Relaxed structures from a DFT study of Au on Ag's site at the top of the slip by 1/6[11-2] on (111) in Ag (Fm-3m)

They can include metastable forms and reference structures, such as a clean host or a free molecule. Learned potentials proposed many of the starting structures, and made any amorphous part.

A guest at one site (Ag107Au), relaxed in r2SCAN with the slip held:
108
Lattice="8.7081 -5.0276 0 0 10.0552 0 0.7547 0.4357 21.4072" pbc="T T T"
Ag 5.805 -1.675 1.143
Ag 8.708 -1.676 1.143
Ag 1.451 0.838 1.142
Ag 4.354 0.838 1.143
Ag 7.257 0.838 1.143
Ag 2.903 3.352 1.143
Ag 5.806 3.352 1.143
Ag 8.708 3.351 1.143
Ag 1.452 5.865 1.143
Ag 4.354 5.866 1.143
Ag 7.256 5.866 1.143
Ag 2.903 8.379 1.143
Ag 8.708 -3.351 3.514
Ag 4.352 -0.837 3.516
Ag 7.256 -0.837 3.513
Ag 2.903 1.676 3.514
Ag 5.806 1.676 3.513
Ag 8.707 1.675 3.513
Ag 1.452 4.188 3.516
Ag 4.355 4.191 3.513
Ag 7.258 4.191 3.516
Ag 2.903 6.702 3.513
Ag 5.804 6.703 3.513
Ag 1.452 9.217 3.514
Ag 7.25 -2.511 5.88
Ag 2.904 -0.001 5.881
Ag 5.803 0.003 5.886
Ag 8.707 -0.003 5.885
Ag 1.451 2.515 5.881
Ag 4.36 2.517 5.88
Ag 7.26 2.514 5.885
Ag 2.904 5.025 5.886
Ag 5.807 5.03 5.885
Ag 8.707 5.027 5.881
Ag 1.451 7.534 5.88
Ag 4.351 7.542 5.885
Au 1.452 0.838 8.25
Ag 5.805 -1.676 8.257
Ag 8.707 -1.676 8.255
Ag 4.355 0.84 8.258
Ag 7.257 0.838 8.256
Ag 2.905 3.351 8.258
Ag 5.806 3.352 8.256
Ag 8.707 3.352 8.258
Ag 1.451 5.865 8.257
Ag 4.354 5.866 8.256
Ag 7.256 5.865 8.258
Ag 2.902 8.378 8.255
Ag 6.558 -2.916 10.698
Ag 2.203 -0.399 10.695
Ag 5.11 -0.402 10.697
Ag 8.014 -0.405 10.695
Ag 0.756 2.108 10.695
Ag 3.667 2.117 10.704
Ag 6.561 2.11 10.696
Ag 2.207 4.626 10.697
Ag 5.108 4.627 10.696
Ag 8.003 4.62 10.704
Ag 0.753 7.137 10.698
Ag 3.656 7.142 10.695
Ag 5.109 -2.078 13.068
Ag 8.014 -2.08 13.064
Ag 0.754 0.435 13.067
Ag 3.657 0.435 13.066
Ag 6.56 0.435 13.067
Ag 2.205 2.949 13.066
Ag 8.011 2.948 13.069
Ag 5.11 2.95 13.071
Ag 0.755 5.463 13.068
Ag 3.657 5.464 13.067
Ag 6.559 5.464 13.069
Ag 2.206 7.98 13.064
Ag 8.011 -3.754 15.438
Ag 3.657 -1.241 15.438
Ag 6.561 -1.241 15.437
Ag 2.206 1.274 15.439
Ag 5.109 1.273 15.437
Ag 8.012 1.273 15.438
Ag 0.754 3.788 15.438
Ag 3.657 3.788 15.437
Ag 6.561 3.788 15.439
Ag 2.206 6.302 15.437
Ag 5.108 6.302 15.438
Ag 0.755 8.815 15.438
Ag 6.56 -2.916 17.809
Ag 2.206 -0.403 17.809
Ag 5.109 -0.402 17.808
Ag 8.012 -0.402 17.809
Ag 0.755 2.112 17.809
Ag 3.658 2.112 17.809
Ag 6.56 2.111 17.809
Ag 2.206 4.626 17.808
Ag 5.108 4.626 17.809
Ag 8.011 4.625 17.809
Ag 0.755 7.139 17.809
Ag 3.657 7.139 17.809
Ag 5.108 -2.078 20.179
Ag 8.011 -2.078 20.18
Ag 0.754 0.436 20.179
Ag 3.658 0.436 20.179
Ag 6.56 0.436 20.18
Ag 5.109 2.95 20.18
Ag 8.012 2.949 20.18
Ag 2.206 2.95 20.179
Ag 0.754 5.463 20.179
Ag 3.658 5.463 20.18
Ag 6.56 5.464 20.18
Ag 2.206 7.977 20.18

A guest at one site (Ag107Au), relaxed in r2SCAN with the slip held:
108
Lattice="8.7081 -5.0276 0 0 10.0552 0 0.7547 0.4357 21.4072" pbc="T T T"
Ag 5.806 -1.677 1.142
Ag 8.707 -1.676 1.142
Ag 1.453 0.839 1.145
Ag 4.354 0.838 1.143
Ag 7.255 0.839 1.145
Ag 2.902 3.352 1.143
Ag 5.806 3.352 1.143
Ag 8.709 3.352 1.142
Ag 1.451 5.866 1.142
Ag 4.354 5.863 1.145
Ag 7.257 5.866 1.142
Ag 2.902 8.378 1.142
Ag 8.71 -3.35 3.514
Ag 4.354 -0.845 3.51
Ag 7.254 -0.838 3.514
Ag 2.902 1.676 3.512
Ag 5.806 1.676 3.512
Ag 8.707 1.678 3.514
Ag 1.446 4.193 3.51
Ag 4.354 4.19 3.512
Ag 7.262 4.193 3.51
Ag 2.901 6.701 3.514
Ag 5.806 6.701 3.514
Ag 1.454 9.218 3.514
Ag 7.257 -2.514 5.885
Ag 2.902 -0.002 5.885
Ag 5.807 -0.002 5.885
Ag 8.708 0 5.885
Ag 1.449 2.514 5.885
Au 4.353 2.513 5.883
Ag 7.259 2.514 5.885
Ag 2.902 5.029 5.885
Ag 5.807 5.029 5.885
Ag 8.708 5.028 5.885
Ag 1.451 7.542 5.885
Ag 4.354 7.542 5.885
Ag 5.807 -1.674 8.256
Ag 8.71 -1.678 8.257
Ag 1.445 0.835 8.26
Ag 4.355 0.838 8.258
Ag 7.263 0.835 8.26
Ag 8.706 3.35 8.257
Ag 2.903 3.352 8.258
Ag 5.804 3.351 8.258
Ag 1.454 5.866 8.256
Ag 4.354 5.873 8.26
Ag 7.254 5.864 8.257
Ag 2.902 8.382 8.257
Ag 6.56 -2.916 10.696
Ag 2.206 -0.402 10.696
Ag 5.108 -0.4 10.694
Ag 8.012 -0.403 10.698
Ag 0.755 2.112 10.696
Ag 3.657 2.111 10.696
Ag 6.56 2.112 10.695
Ag 2.207 4.624 10.694
Ag 5.11 4.625 10.695
Ag 8.011 4.625 10.696
Ag 0.755 7.139 10.696
Ag 3.657 7.14 10.698
Ag 5.109 -2.077 13.067
Ag 8.012 -2.078 13.067
Ag 0.755 0.436 13.067
Ag 3.657 0.435 13.067
Ag 6.56 0.436 13.067
Ag 2.206 2.95 13.067
Ag 5.109 2.95 13.068
Ag 8.012 2.949 13.067
Ag 0.755 5.463 13.067
Ag 3.657 5.463 13.067
Ag 6.56 5.464 13.067
Ag 2.206 7.977 13.067
Ag 8.011 -3.754 15.438
Ag 3.657 -1.24 15.438
Ag 6.56 -1.24 15.437
Ag 2.206 1.273 15.438
Ag 5.109 1.273 15.438
Ag 8.012 1.274 15.437
Ag 0.755 3.787 15.438
Ag 3.657 3.788 15.438
Ag 6.56 3.788 15.438
Ag 2.206 6.301 15.437
Ag 5.109 6.301 15.437
Ag 0.755 8.815 15.438
Ag 6.56 -2.916 17.809
Ag 2.206 -0.402 17.809
Ag 5.109 -0.402 17.809
Ag 8.011 -0.403 17.809
Ag 0.755 2.112 17.809
Ag 3.657 2.111 17.808
Ag 6.561 2.112 17.808
Ag 2.206 4.626 17.809
Ag 5.109 4.626 17.808
Ag 8.012 4.625 17.809
Ag 0.755 7.139 17.809
Ag 3.657 7.139 17.809
Ag 5.109 -2.079 20.18
Ag 8.011 -2.078 20.179
Ag 0.756 0.436 20.18
Ag 3.657 0.435 20.179
Ag 6.56 0.435 20.179
Ag 2.206 2.95 20.179
Ag 5.109 2.95 20.178
Ag 8.012 2.949 20.18
Ag 0.754 5.464 20.18
Ag 3.657 5.463 20.179
Ag 6.56 5.464 20.18
Ag 2.206 7.977 20.179

A guest at one site (Ag107Au), relaxed in r2SCAN with the slip held:
108
Lattice="8.7081 -5.0276 0 0 10.0552 0 0.7547 0.4357 21.4072" pbc="T T T"
Ag 5.803 -1.676 1.143
Ag 8.702 -1.673 1.139
Ag 1.451 0.838 1.141
Ag 4.355 0.838 1.142
Ag 7.255 0.84 1.143
Ag 2.903 3.352 1.142
Ag 5.811 3.355 1.139
Ag 8.711 3.352 1.143
Ag 1.45 5.863 1.143
Ag 4.355 5.863 1.143
Ag 7.258 5.868 1.143
Ag 2.903 8.373 1.139
Ag 8.706 -3.352 3.514
Ag 4.355 -0.84 3.514
Ag 7.257 -0.838 3.514
Au 2.903 1.676 3.514
Ag 5.807 1.676 3.514
Ag 8.708 1.676 3.514
Ag 1.45 4.191 3.514
Ag 4.355 4.191 3.514
Ag 7.257 4.19 3.514
Ag 2.903 6.703 3.514
Ag 5.805 6.703 3.514
Ag 1.45 9.216 3.514
Ag 7.258 -2.516 5.885
Ag 2.902 0 5.886
Ag 5.811 -0.003 5.889
Ag 8.711 0 5.885
Ag 1.451 2.514 5.886
Ag 4.354 2.514 5.887
Ag 7.255 2.512 5.885
Ag 2.903 5.034 5.889
Ag 5.803 5.027 5.885
Ag 8.702 5.024 5.889
Ag 1.45 7.544 5.885
Ag 4.355 7.544 5.885
Ag 5.806 -1.676 8.257
Ag 8.71 -1.677 8.254
Ag 1.451 0.838 8.256
Ag 4.354 0.838 8.256
Ag 7.258 0.838 8.257
Ag 2.903 3.352 8.256
Ag 5.803 3.35 8.254
Ag 8.707 3.351 8.258
Ag 1.451 5.867 8.257
Ag 4.355 5.867 8.257
Ag 7.256 5.865 8.258
Ag 2.903 8.382 8.254
Ag 6.56 -2.916 10.696
Ag 2.206 -0.403 10.695
Ag 5.109 -0.402 10.696
Ag 8.012 -0.403 10.695
Ag 0.754 2.112 10.695
Ag 3.657 2.112 10.697
Ag 6.56 2.112 10.695
Ag 2.206 4.626 10.696
Ag 5.109 4.625 10.695
Ag 8.012 4.625 10.696
Ag 0.755 7.139 10.696
Ag 3.657 7.14 10.695
Ag 5.109 -2.078 13.067
Ag 8.012 -2.078 13.067
Ag 0.754 0.436 13.067
Ag 3.658 0.435 13.067
Ag 6.56 0.436 13.067
Ag 2.206 2.95 13.067
Ag 5.109 2.95 13.067
Ag 8.012 2.949 13.067
Ag 0.755 5.463 13.067
Ag 3.658 5.464 13.067
Ag 6.56 5.464 13.067
Ag 2.206 7.977 13.067
Ag 8.011 -3.754 15.438
Ag 3.658 -1.24 15.438
Ag 6.56 -1.24 15.437
Ag 2.206 1.273 15.437
Ag 5.109 1.274 15.437
Ag 8.011 1.274 15.438
Ag 0.755 3.788 15.438
Ag 3.658 3.788 15.437
Ag 6.56 3.787 15.438
Ag 2.206 6.301 15.437
Ag 5.109 6.301 15.438
Ag 0.755 8.815 15.438
Ag 6.56 -2.916 17.808
Ag 2.206 -0.403 17.809
Ag 5.109 -0.403 17.809
Ag 8.011 -0.402 17.809
Ag 0.754 2.112 17.809
Ag 3.657 2.112 17.808
Ag 6.56 2.112 17.809
Ag 2.206 4.626 17.809
Ag 5.109 4.626 17.809
Ag 8.012 4.626 17.809
Ag 0.755 7.139 17.808
Ag 3.657 7.138 17.809
Ag 5.109 -2.079 20.178
Ag 8.01 -2.078 20.178
Ag 0.757 0.437 20.181
Ag 3.657 0.435 20.18
Ag 6.558 0.437 20.181
Ag 2.206 2.95 20.18
Ag 5.109 2.95 20.18
Ag 8.012 2.95 20.178
Ag 0.754 5.464 20.178
Ag 3.658 5.461 20.181
Ag 6.561 5.464 20.178
Ag 2.206 7.976 20.178

A guest at one site (Ag107Au), relaxed in r2SCAN with the slip held:
108
Lattice="8.7081 -5.0276 0 0 10.0552 0 0.7547 0.4357 21.4072" pbc="T T T"
Ag 5.805 -1.676 1.143
Ag 8.707 -1.674 1.143
Au 1.451 0.838 1.143
Ag 4.356 0.838 1.143
Ag 7.257 0.838 1.143
Ag 2.904 3.353 1.143
Ag 5.805 3.352 1.143
Ag 8.707 3.35 1.143
Ag 1.451 5.866 1.143
Ag 4.354 5.866 1.143
Ag 7.255 5.865 1.143
Ag 2.904 8.378 1.143
Ag 8.708 -3.352 3.516
Ag 4.36 -0.841 3.519
Ag 7.259 -0.838 3.514
Ag 2.903 1.676 3.516
Ag 5.804 1.674 3.514
Ag 8.707 1.678 3.514
Ag 1.451 4.196 3.519
Ag 4.352 4.189 3.514
Ag 7.251 4.186 3.519
Ag 2.904 6.706 3.514
Ag 5.807 6.702 3.514
Ag 1.451 9.217 3.516
Ag 7.259 -2.515 5.883
Ag 2.903 0 5.885
Ag 5.806 0 5.886
Ag 8.708 0.001 5.886
Ag 1.451 2.514 5.885
Ag 4.352 2.513 5.883
Ag 7.256 2.513 5.886
Ag 2.903 5.028 5.886
Ag 5.804 5.027 5.886
Ag 8.708 5.027 5.885
Ag 1.451 7.544 5.883
Ag 4.355 7.541 5.886
Ag 5.806 -1.676 8.256
Ag 8.708 -1.676 8.256
Ag 1.451 0.838 8.257
Ag 4.354 0.838 8.256
Ag 7.257 0.838 8.256
Ag 2.903 3.352 8.256
Ag 5.804 3.351 8.256
Ag 8.708 3.352 8.256
Ag 1.451 5.866 8.256
Ag 4.354 5.866 8.256
Ag 7.257 5.866 8.256
Ag 2.903 8.379 8.256
Ag 6.56 -2.916 10.696
Ag 2.206 -0.403 10.696
Ag 5.109 -0.402 10.695
Ag 8.012 -0.402 10.696
Ag 0.754 2.112 10.696
Ag 3.657 2.112 10.696
Ag 6.56 2.111 10.695
Ag 2.206 4.626 10.695
Ag 5.108 4.626 10.695
Ag 8.011 4.625 10.696
Ag 0.755 7.14 10.696
Ag 3.658 7.139 10.696
Ag 5.108 -2.078 13.067
Ag 8.011 -2.078 13.067
Ag 0.754 0.436 13.067
Ag 3.658 0.436 13.067
Ag 6.56 0.436 13.067
Ag 5.109 2.95 13.067
Ag 8.012 2.949 13.067
Ag 2.206 2.95 13.067
Ag 0.754 5.463 13.067
Ag 3.658 5.463 13.067
Ag 6.56 5.464 13.067
Ag 2.206 7.977 13.067
Ag 8.011 -3.754 15.437
Ag 3.657 -1.24 15.438
Ag 6.559 -1.24 15.438
Ag 2.206 1.274 15.436
Ag 5.109 1.274 15.438
Ag 8.011 1.274 15.437
Ag 0.754 3.788 15.438
Ag 3.657 3.788 15.438
Ag 6.561 3.788 15.438
Ag 2.206 6.3 15.438
Ag 5.109 6.301 15.437
Ag 0.755 8.815 15.437
Ag 6.559 -2.916 17.807
Ag 2.206 -0.402 17.809
Ag 5.107 -0.401 17.811
Ag 8.011 -0.402 17.807
Ag 0.755 2.112 17.809
Ag 3.658 2.112 17.809
Ag 6.561 2.112 17.807
Ag 2.206 4.623 17.811
Ag 5.109 4.626 17.807
Ag 8.013 4.627 17.811
Ag 0.754 7.138 17.807
Ag 3.658 7.138 17.807
Ag 5.106 -2.078 20.179
Ag 8.006 -2.075 20.175
Ag 0.755 0.436 20.178
Ag 3.658 0.436 20.178
Ag 6.559 0.438 20.179
Ag 8.014 2.95 20.179
Ag 2.206 2.95 20.178
Ag 5.114 2.953 20.175
Ag 0.754 5.461 20.179
Ag 3.658 5.461 20.179
Ag 6.562 5.465 20.179
Ag 2.206 7.971 20.175

A guest at one site (Ag107Au), relaxed in r2SCAN with the slip held:
108
Lattice="8.7081 -5.0276 0 0 10.0552 0 0.7547 0.4357 21.4072" pbc="T T T"
Ag 5.807 -1.676 1.143
Ag 8.708 -1.671 1.146
Ag 1.452 0.838 1.145
Ag 4.353 0.837 1.143
Ag 7.256 0.839 1.143
Ag 5.802 3.35 1.146
Ag 2.901 3.352 1.143
Ag 8.708 3.351 1.145
Ag 1.452 5.867 1.143
Ag 4.355 5.864 1.143
Ag 7.256 5.866 1.145
Ag 2.907 8.377 1.146
Ag 8.708 -3.352 3.514
Ag 4.355 -0.838 3.515
Ag 7.257 -0.837 3.515
Ag 2.901 1.675 3.513
Ag 5.805 1.675 3.515
Ag 8.708 1.677 3.513
Ag 1.452 4.19 3.515
Ag 4.353 4.19 3.515
Ag 7.256 4.189 3.514
Ag 2.903 6.703 3.515
Ag 5.807 6.703 3.513
Ag 1.452 9.217 3.514
Ag 7.257 -2.514 5.885
Ag 2.903 0 5.885
Ag 5.805 0 5.885
Ag 8.708 0 5.884
Ag 1.451 2.514 5.885
Ag 4.354 2.514 5.884
Ag 7.257 2.514 5.885
Ag 2.903 5.028 5.885
Ag 5.805 5.028 5.885
Ag 8.708 5.028 5.885
Ag 1.452 7.541 5.885
Ag 4.354 7.541 5.884
Ag 5.806 -1.676 8.256
Ag 8.708 -1.676 8.256
Ag 1.452 0.838 8.256
Ag 4.354 0.838 8.256
Ag 7.257 0.838 8.256
Ag 2.902 3.352 8.256
Ag 5.805 3.352 8.256
Ag 8.708 3.351 8.256
Ag 1.452 5.866 8.256
Ag 4.354 5.865 8.256
Ag 7.256 5.866 8.256
Ag 2.903 8.379 8.256
Ag 6.56 -2.916 10.696
Ag 2.206 -0.402 10.695
Ag 5.109 -0.402 10.696
Ag 8.011 -0.402 10.696
Ag 0.755 2.112 10.695
Ag 3.657 2.112 10.696
Ag 6.56 2.111 10.696
Ag 2.206 4.625 10.696
Ag 5.109 4.626 10.696
Ag 8.011 4.625 10.695
Ag 0.755 7.139 10.696
Ag 3.657 7.139 10.696
Ag 5.108 -2.078 13.067
Ag 8.011 -2.078 13.067
Ag 0.755 0.436 13.066
Ag 3.658 0.436 13.067
Ag 6.56 0.436 13.067
Ag 2.206 2.95 13.067
Ag 5.109 2.95 13.067
Ag 8.011 2.949 13.067
Ag 0.755 5.463 13.067
Ag 3.657 5.463 13.067
Ag 6.56 5.464 13.067
Ag 2.206 7.977 13.067
Ag 8.011 -3.754 15.438
Ag 3.656 -1.239 15.439
Ag 6.56 -1.24 15.437
Ag 2.206 1.274 15.438
Ag 5.109 1.274 15.437
Ag 8.011 1.273 15.437
Ag 0.755 3.786 15.439
Ag 3.658 3.788 15.437
Ag 6.561 3.788 15.439
Ag 2.206 6.301 15.437
Ag 5.108 6.301 15.437
Ag 0.755 8.815 15.438
Ag 6.556 -2.914 17.806
Ag 2.207 -0.402 17.807
Ag 5.108 -0.401 17.809
Ag 8.011 -0.404 17.809
Ag 0.755 2.112 17.807
Ag 3.661 2.114 17.806
Ag 6.562 2.112 17.809
Ag 2.207 4.624 17.809
Ag 5.11 4.627 17.809
Ag 8.011 4.625 17.807
Ag 0.755 7.135 17.806
Ag 3.656 7.139 17.809
Ag 5.109 -2.078 20.18
Ag 8.011 -2.077 20.18
Au 0.755 0.436 20.18
Ag 3.659 0.436 20.179
Ag 6.56 0.436 20.18
Ag 5.109 2.95 20.18
Ag 8.01 2.948 20.18
Ag 2.207 2.951 20.179
Ag 0.755 5.463 20.18
Ag 3.657 5.463 20.18
Ag 6.558 5.463 20.18
Ag 2.207 7.976 20.18
